Relaxed structures: AuSiAs

In AuSiAs, one Si atom in 12 (site 2 of 2) was replaced by P, Sn or Bi. All runs used one cell of 36 atoms, in which the atoms and the lattice relaxed.

AuSiAs (P1), relaxed in HSE06:
36
Lattice="6.7314 -3.0672 -5.4327 -7.4207 -6.1371 -0.0106 -8.1064 3.0665 -5.4526" pbc="T T T"
Au -7.728 -6.14 -9.474
Au -4.018 -3.071 -9.469
Si -7.705 -3.889 -8.592
Si -3.995 -0.82 -8.587
Si -5.488 -3.888 -7.751
Si -1.778 -0.82 -7.746
Au -5.466 -6.139 -6.87
Au -9.175 -3.072 -6.875
Au -1.756 -3.071 -6.865
Au -5.465 -0.003 -6.87
As -9.23 -5.412 -5.933
As -1.811 -5.411 -5.922
As -12.94 -2.345 -5.938
As -5.52 -2.344 -5.927
As 1.899 -2.343 -5.917
As -9.229 0.724 -5.932
As -6.986 -5.412 -4.974
As 0.434 -5.411 -4.964
As -10.695 -2.344 -4.979
As -3.276 -2.343 -4.969
As 4.144 -2.342 -4.958
As -6.985 0.724 -4.973
Au -3.331 -6.139 -4.026
Au -7.04 -3.072 -4.031
Au 0.38 -3.07 -4.021
Au -3.329 -0.003 -4.026
Si -10.727 -3.889 -3.155
Si -3.308 -3.888 -3.145
Si -7.017 -0.821 -3.15
Si 0.403 -0.819 -3.139
Si -4.801 -6.956 -2.309
Si -8.51 -3.889 -2.314
Si -1.091 -3.887 -2.303
Si -4.8 -0.82 -2.308
Au -4.778 -3.071 -1.427
Au -1.068 -0.002 -1.422

P substituting for Si (site 2 of 2) in AuSiAs (P1), 1 in 12, relaxed in r2SCAN:
36
Lattice="6.7538 -3.0675 -5.4612 -7.4311 -6.1915 0.0368 -8.0485 3.0516 -5.3669" pbc="T T T"
Au -7.707 -6.203 -9.396
Au -3.935 -3.111 -9.376
Si -7.656 -3.946 -8.513
P -3.906 -0.833 -8.541
Si -5.441 -3.967 -7.68
Si -1.747 -0.842 -7.727
Au -1.732 -3.099 -6.863
Au -5.42 -6.212 -6.796
Au -9.119 -3.114 -6.795
Au -5.374 -0.017 -6.818
As -9.251 -5.47 -5.867
As -1.796 -5.446 -5.888
As -5.51 -2.395 -5.876
As 1.937 -2.376 -5.885
As -12.91 -2.379 -5.798
As -9.164 0.675 -5.847
As 4.212 -2.329 -4.951
As -6.986 -5.481 -4.921
As 0.464 -5.434 -4.95
As -10.643 -2.378 -4.865
As -3.25 -2.369 -4.94
As -6.905 0.691 -4.921
Au -3.317 -6.171 -3.958
Au -7.034 -3.124 -3.967
Au 0.395 -3.087 -3.994
Au -3.318 -0.01 -3.982
Si -3.295 -3.907 -3.115
Si -6.982 -0.871 -3.093
Si 0.418 -0.829 -3.13
Si -10.697 -3.95 -3.05
Si -1.074 -3.916 -2.293
Si -4.766 -0.839 -2.255
Si -4.798 -6.97 -2.243
Si -8.478 -3.945 -2.231
Au -4.762 -3.092 -1.397
Au -1.03 -0.016 -1.398

P substituting for Si (site 2 of 2) in AuSiAs (P1), 1 in 12, relaxed in PBEsol:
36
Lattice="6.6613 -3.0621 -5.4753 -7.2962 -6.2007 0.0891 -7.8533 3.043 -5.2738" pbc="T T T"
Au -7.496 -6.217 -9.289
Au -3.783 -3.109 -9.288
P -3.792 -0.849 -8.463
Si -7.478 -3.971 -8.407
Si -1.639 -0.857 -7.659
Si -5.261 -3.986 -7.589
Au -1.664 -3.105 -6.802
Au -5.279 -6.22 -6.708
Au -8.907 -3.125 -6.677
Au -5.227 -0.03 -6.737
As 1.913 -2.363 -5.873
As -9.061 -5.47 -5.774
As -1.753 -5.439 -5.849
As -5.395 -2.389 -5.812
As -8.97 0.675 -5.753
As -12.65 -2.383 -5.678
As 0.509 -5.424 -4.911
As -3.131 -2.359 -4.878
As 4.19 -2.312 -4.94
As -6.795 -5.478 -4.829
As -6.706 0.694 -4.828
As -10.38 -2.374 -4.747
Au 0.416 -3.088 -3.98
Au -3.222 -6.178 -3.913
Au -6.87 -3.133 -3.899
Au -3.218 -0.013 -3.94
Si -3.239 -3.923 -3.077
Si 0.41 -0.843 -3.114
Si -10.494 -3.973 -2.958
Si -6.849 -0.891 -3.026
Si -1.021 -3.931 -2.268
Si -4.674 -6.99 -2.188
Si -8.279 -3.968 -2.151
Si -4.636 -0.854 -2.203
Au -4.678 -3.099 -1.351
Au -1.006 -0.019 -1.371

P substituting for Si (site 2 of 2) in AuSiAs (P1), 1 in 12, relaxed in HSE06:
36
Lattice="6.7387 -3.0608 -5.435 -7.4204 -6.1505 0.0139 -8.081 3.064 -5.4143" pbc="T T T"
Au -7.728 -6.15 -9.442
Au -3.958 -3.069 -9.406
Si -7.69 -3.896 -8.55
P -3.94 -0.801 -8.566
Si -5.474 -3.931 -7.715
Si -1.783 -0.822 -7.748
Au -1.765 -3.073 -6.868
Au -5.445 -6.167 -6.812
Au -9.156 -3.07 -6.83
Au -5.411 -0.001 -6.848
As -9.258 -5.417 -5.904
As -1.806 -5.407 -5.896
As -5.524 -2.364 -5.904
As 1.931 -2.359 -5.88
As -12.921 -2.33 -5.853
As -9.178 0.699 -5.9
As -7.005 -5.438 -4.951
As 0.442 -5.406 -4.95
As -3.278 -2.347 -4.96
As -6.93 0.706 -4.962
As -10.667 -2.336 -4.909
As 4.19 -2.324 -4.935
Au -3.315 -6.136 -3.976
Au -7.04 -3.093 -4.007
Au 0.392 -3.07 -4.004
Au -3.329 -0.001 -4.012
Si -10.705 -3.906 -3.09
Si -3.301 -3.876 -3.123
Si -6.994 -0.845 -3.123
Si 0.407 -0.817 -3.125
Si -4.8 -6.925 -2.258
Si -8.488 -3.909 -2.271
Si -1.082 -3.895 -2.306
Si -4.779 -0.824 -2.283
Au -4.773 -3.069 -1.406
Au -1.046 -0.014 -1.393

Sn substituting for Si (site 2 of 2) in AuSiAs (P1), 1 in 12, relaxed in r2SCAN:
36
Lattice="6.7684 -3.1073 -5.491 -7.4513 -6.1884 -0.0148 -8.1307 3.0768 -5.469" pbc="T T T"
Au -4.035 -3.27 -9.6
Au -7.712 -6.196 -9.507
Si -7.684 -3.934 -8.645
Sn -3.963 -0.847 -8.626
Si -5.472 -3.928 -7.796
Si -1.566 -0.858 -7.678
Au -5.493 -6.198 -6.957
Au -9.182 -3.137 -6.943
Au -1.692 -3.127 -6.874
Au -5.562 0.048 -6.785
As -1.816 -5.489 -5.979
As -13.024 -2.38 -5.992
As -5.524 -2.367 -5.95
As 1.854 -2.37 -6.019
As -9.3 0.703 -5.981
As -9.207 -5.472 -5.931
As 4.129 -2.271 -5.154
As -10.759 -2.463 -5.06
As -6.953 -5.451 -4.988
As 0.448 -5.472 -5.019
As -3.259 -2.378 -4.986
As -7.079 0.742 -4.932
Au -3.378 -6.173 -4.068
Au 0.367 -3.107 -4.069
Au -7.057 -3.101 -4.035
Au -3.328 -0.023 -4.029
Si -10.792 -3.945 -3.186
Si -3.31 -3.928 -3.162
Si 0.404 -0.85 -3.185
Si -7.048 -0.848 -3.149
Si -4.847 -7.016 -2.331
Si -8.562 -3.915 -2.345
Si -1.082 -3.938 -2.329
Si -4.822 -0.835 -2.33
Au -1.09 -0.004 -1.501
Au -4.786 -3.092 -1.448

Sn substituting for Si (site 2 of 2) in AuSiAs (P1), 1 in 12, relaxed in PBEsol:
36
Lattice="6.6708 -3.1067 -5.5099 -7.3061 -6.1991 0.0382 -7.9215 3.0675 -5.3695" pbc="T T T"
Au -3.876 -3.283 -9.52
Au -7.478 -6.212 -9.395
Si -7.485 -3.96 -8.536
Sn -3.829 -0.869 -8.545
Si -5.278 -3.948 -7.699
Si -1.43 -0.877 -7.601
Au -5.355 -6.213 -6.874
Au -8.956 -3.153 -6.828
Au -1.613 -3.136 -6.809
Au -5.398 0.037 -6.688
As 1.83 -2.364 -6.009
As -1.767 -5.488 -5.942
As -12.751 -2.388 -5.871
As -5.393 -2.365 -5.88
As -9.095 0.704 -5.886
As -9.01 -5.474 -5.836
As 4.112 -2.254 -5.147
As 0.498 -5.466 -4.984
As -6.751 -5.45 -4.894
As -10.484 -2.467 -4.939
As -3.128 -2.373 -4.917
As -6.877 0.747 -4.833
Au 0.394 -3.114 -4.058
Au -3.277 -6.181 -4.025
Au -6.875 -3.113 -3.96
Au -3.221 -0.029 -3.982
Si 0.395 -0.869 -3.177
Si -10.583 -3.972 -3.089
Si -3.244 -3.947 -3.12
Si -6.907 -0.871 -3.078
Si -4.713 -7.04 -2.281
Si -1.019 -3.953 -2.303
Si -8.357 -3.937 -2.264
Si -4.684 -0.854 -2.274
Au -1.07 -0.009 -1.485
Au -4.691 -3.101 -1.396

Sn substituting for Si (site 2 of 2) in AuSiAs (P1), 1 in 12, relaxed in HSE06:
36
Lattice="6.7616 -3.0952 -5.4651 -7.4684 -6.1659 -0.0442 -8.1708 3.0655 -5.503" pbc="T T T"
Au -4.076 -3.254 -9.626
Au -7.756 -6.175 -9.548
Si -7.728 -3.918 -8.669
Sn -3.996 -0.838 -8.639
Si -5.515 -3.909 -7.821
Si -1.599 -0.853 -7.691
Au -5.544 -6.176 -6.973
Au -9.237 -3.128 -6.972
Au -1.729 -3.118 -6.874
Au -5.608 0.042 -6.805
As -1.838 -5.469 -5.986
As -9.244 -5.449 -5.966
As -13.069 -2.371 -6.044
As -5.551 -2.356 -5.968
As 1.835 -2.359 -6.014
As -9.338 0.703 -6.017
As -10.814 -2.454 -5.106
As 4.101 -2.262 -5.143
As 0.418 -5.453 -5.02
As -6.999 -5.431 -5.02
As -3.294 -2.37 -5.002
As -7.127 0.739 -4.965
Au -3.397 -6.151 -4.094
Au -7.08 -3.093 -4.071
Au 0.357 -3.098 -4.077
Au -3.341 -0.026 -4.051
Si -10.826 -3.929 -3.224
Si -3.325 -3.913 -3.17
Si -7.071 -0.843 -3.173
Si 0.395 -0.845 -3.179
Si -4.871 -6.99 -2.357
Si -8.595 -3.901 -2.383
Si -4.844 -0.832 -2.356
Si -1.096 -3.923 -2.337
Au -4.811 -3.083 -1.458
Au -1.109 -0.007 -1.498

Bi substituting for Si (site 2 of 2) in AuSiAs (P1), 1 in 12, relaxed in r2SCAN:
36
Lattice="6.8157 -3.1041 -5.5085 -7.5299 -6.2423 -0.0142 -8.1592 3.0354 -5.4295" pbc="T T T"
Au -4.035 -3.386 -9.589
Au -7.764 -6.27 -9.49
Si -7.717 -4 -8.623
Bi -3.939 -0.877 -8.612
Si -5.506 -4.011 -7.777
Si -1.457 -0.891 -7.622
Au -5.552 -6.279 -6.948
Au -9.233 -3.215 -6.925
Au -1.692 -3.168 -6.868
Au -5.606 0.028 -6.717
As -1.846 -5.533 -5.975
As 1.845 -2.405 -6.025
As -9.354 0.629 -5.957
As -9.289 -5.544 -5.9
As -13.134 -2.442 -5.946
As -5.572 -2.427 -5.929
As 4.148 -2.194 -5.246
As -7.024 -5.519 -4.98
As 0.433 -5.497 -5.041
As -10.849 -2.558 -5.048
As -3.289 -2.413 -4.987
As -7.144 0.707 -4.898
Au 0.365 -3.134 -4.071
Au -3.427 -6.201 -4.049
Au -7.114 -3.164 -4.018
Au -3.343 -0.052 -4.011
Si 0.418 -0.872 -3.181
Si -10.869 -4.026 -3.15
Si -3.33 -3.953 -3.15
Si -7.086 -0.911 -3.124
Si -4.919 -7.036 -2.316
Si -8.628 -3.97 -2.332
Si -1.089 -3.972 -2.341
Si -4.852 -0.862 -2.326
Au -1.088 -0.024 -1.511
Au -4.823 -3.116 -1.445

Bi substituting for Si (site 2 of 2) in AuSiAs (P1), 1 in 12, relaxed in PBEsol:
36
Lattice="6.711 -3.0994 -5.5268 -7.3839 -6.2589 0.038 -7.9424 3.0181 -5.3272" pbc="T T T"
Au -3.875 -3.399 -9.505
Au -7.532 -6.295 -9.379
Si -7.516 -4.036 -8.512
Bi -3.78 -0.901 -8.523
Si -5.31 -4.034 -7.68
Si -1.297 -0.915 -7.529
Au -5.421 -6.3 -6.868
Au -9.003 -3.241 -6.804
Au -1.613 -3.18 -6.799
Au -5.436 0.007 -6.625
As 1.811 -2.397 -6.015
As -1.804 -5.536 -5.938
As -5.443 -2.429 -5.861
As -9.145 0.621 -5.862
As -9.09 -5.554 -5.802
As -12.859 -2.46 -5.827
As 4.122 -2.174 -5.241
As 0.472 -5.493 -5.008
As -6.82 -5.524 -4.884
As -10.573 -2.571 -4.927
As -3.16 -2.411 -4.918
As -6.936 0.706 -4.797
Au 0.384 -3.143 -4.063
Au -3.328 -6.212 -4.003
Au -3.234 -0.062 -3.965
Au -6.932 -3.181 -3.944
Si 0.409 -0.897 -3.171
Si -10.653 -4.063 -3.052
Si -3.263 -3.975 -3.105
Si -6.942 -0.941 -3.05
Si -4.785 -7.068 -2.266
Si -1.025 -3.991 -2.313
Si -4.709 -0.884 -2.268
Si -8.418 -4.002 -2.249
Au -1.068 -0.034 -1.494
Au -4.731 -3.129 -1.395

Bi substituting for Si (site 2 of 2) in AuSiAs (P1), 1 in 12, relaxed in HSE06:
36
Lattice="6.7959 -3.0978 -5.4818 -7.5138 -6.2008 -0.0375 -8.1875 3.0503 -5.4793" pbc="T T T"
Au -4.058 -3.335 -9.621
Au -7.777 -6.216 -9.539
Si -7.74 -3.951 -8.658
Bi -3.953 -0.837 -8.638
Si -5.529 -3.967 -7.81
Si -1.477 -0.872 -7.639
Au -5.583 -6.231 -6.967
Au -9.261 -3.172 -6.958
Au -1.726 -3.143 -6.873
Au -5.633 0.043 -6.756
As -1.852 -5.497 -5.984
As -13.136 -2.394 -6.007
As -5.58 -2.394 -5.957
As 1.82 -2.386 -6.027
As -9.368 0.659 -6.011
As -9.289 -5.488 -5.935
As 4.111 -2.193 -5.233
As -10.865 -2.515 -5.094
As -7.036 -5.474 -5.009
As 0.413 -5.472 -5.037
As -3.315 -2.393 -5.006
As -7.167 0.723 -4.941
Au -3.43 -6.163 -4.08
Au -7.115 -3.128 -4.059
Au 0.356 -3.117 -4.081
Au -3.35 -0.042 -4.041
Si -10.874 -3.979 -3.191
Si -3.335 -3.922 -3.159
Si -7.094 -0.881 -3.154
Si 0.403 -0.859 -3.178
Si -8.634 -3.933 -2.372
Si -4.861 -0.848 -2.354
Si -4.916 -6.992 -2.337
Si -1.096 -3.952 -2.348
Au -4.833 -3.096 -1.453
Au -1.11 -0.021 -1.508
